Relaxed surfaces of IrSi (Pnma)

Miller indices refer to the conventional cell with roughly a = 5.6 Å, b = 3.2 Å, c = 6.3 Å. A slab's termination, or an adsorbate's site, needn't be the most stable one. Unless it was free, the lattice is the bulk crystal's, which may come from another functional.

A (011) slab with H added as an adsorbate (1 H, 12 Ir and 12 Si atoms), relaxed in r2SCAN with the first 14 atoms held:
25
Lattice="5.5415 0 0 0 7.0644 0 0 0 21.8983" pbc="T T F"
Si 3.777 0.85 6.175
Si 4.535 4.382 6.175
Ir 0.036 2.346 6.741
Ir 2.735 5.878 6.741
Ir 2.845 2.878 6.977
Ir 5.467 6.411 6.977
Si 1.705 0.821 7.629
Si 1.066 4.353 7.629
Si 4.527 2.796 8.807
Si 3.786 6.328 8.807
Ir 5.524 0.779 9.651
Ir 2.753 1.258 9.748
Ir 2.788 4.311 9.651
Ir 0.017 4.79 9.748
Si 1.02 2.768 10.558
Si 1.771 6.313 10.561
Si 4.455 1.237 11.741
Si 3.815 4.78 11.748
Ir 2.7 2.72 12.394
Ir 5.51 3.275 12.598
Ir 5.5 6.283 12.573
Ir 2.732 6.775 12.663
Si 0.992 1.261 13.184
Si 1.766 4.729 13.225
H 5.114 6.213 14.108

A (011) slab with H added as an adsorbate (1 H, 12 Ir and 12 Si atoms), relaxed in r2SCAN with the first 14 atoms held:
25
Lattice="5.5415 0 0 0 7.0644 0 0 0 21.8983" pbc="T T F"
Si 3.777 0.85 6.175
Si 4.535 4.382 6.175
Ir 0.036 2.346 6.741
Ir 2.735 5.878 6.741
Ir 2.845 2.878 6.977
Ir 5.467 6.411 6.977
Si 1.705 0.821 7.629
Si 1.066 4.353 7.629
Si 4.527 2.796 8.807
Si 3.786 6.328 8.807
Ir 5.524 0.779 9.651
Ir 2.753 1.258 9.748
Ir 2.788 4.311 9.651
Ir 0.017 4.79 9.748
Si 1.021 2.771 10.576
Si 1.759 6.309 10.565
Si 4.543 1.284 11.83
Si 3.835 4.805 11.768
Ir 0.094 6.264 12.323
Ir 2.693 2.754 12.362
Ir 5.518 3.29 12.591
Ir 2.822 6.844 12.583
Si 1.765 4.8 13.219
Si 1.029 1.244 13.453
H 0.849 1.185 14.93

A (011) slab (12 Ir and 12 Si atoms), relaxed in HSE06+D4 with the first 14 atoms held:
24
Lattice="5.5415 0 0 0 7.0644 0 0 0 21.8983" pbc="T T F"
Si 3.777 0.85 6.175
Si 4.535 4.382 6.175
Ir 0.036 2.346 6.741
Ir 2.735 5.878 6.741
Ir 2.845 2.878 6.977
Ir 5.467 6.411 6.977
Si 1.705 0.821 7.629
Si 1.066 4.353 7.629
Si 4.527 2.796 8.807
Si 3.786 6.328 8.807
Ir 5.524 0.779 9.651
Ir 2.753 1.258 9.748
Ir 2.788 4.311 9.651
Ir 0.017 4.79 9.748
Si 1.006 2.777 10.487
Si 1.765 6.309 10.487
Si 4.461 1.378 11.703
Si 3.851 4.91 11.703
Ir 2.681 2.851 12.249
Ir 0.09 6.383 12.249
Ir 5.505 3.378 12.51
Ir 2.807 6.911 12.51
Si 1.014 1.346 13.068
Si 1.757 4.878 13.068

A (011) slab with H added as an adsorbate (1 H, 12 Ir and 12 Si atoms), relaxed in HSE06+D4 with the first 14 atoms held:
25
Lattice="5.5415 0 0 0 7.0644 0 0 0 21.8983" pbc="T T F"
Si 3.777 0.85 6.175
Si 4.535 4.382 6.175
Ir 0.036 2.346 6.741
Ir 2.735 5.878 6.741
Ir 2.845 2.878 6.977
Ir 5.467 6.411 6.977
Si 1.705 0.821 7.629
Si 1.066 4.353 7.629
Si 4.527 2.796 8.807
Si 3.786 6.328 8.807
Ir 5.524 0.779 9.651
Ir 2.753 1.258 9.748
Ir 2.788 4.311 9.651
Ir 0.017 4.79 9.748
Si 1.02 2.774 10.475
Si 1.768 6.315 10.473
Si 4.451 1.368 11.675
Si 3.831 4.886 11.68
Ir 2.698 2.833 12.276
Ir 5.526 6.402 12.396
Ir 5.516 3.389 12.489
Ir 2.748 6.884 12.528
Si 1.017 1.372 13.027
Si 1.781 4.844 13.068
H 5.182 6.332 13.94
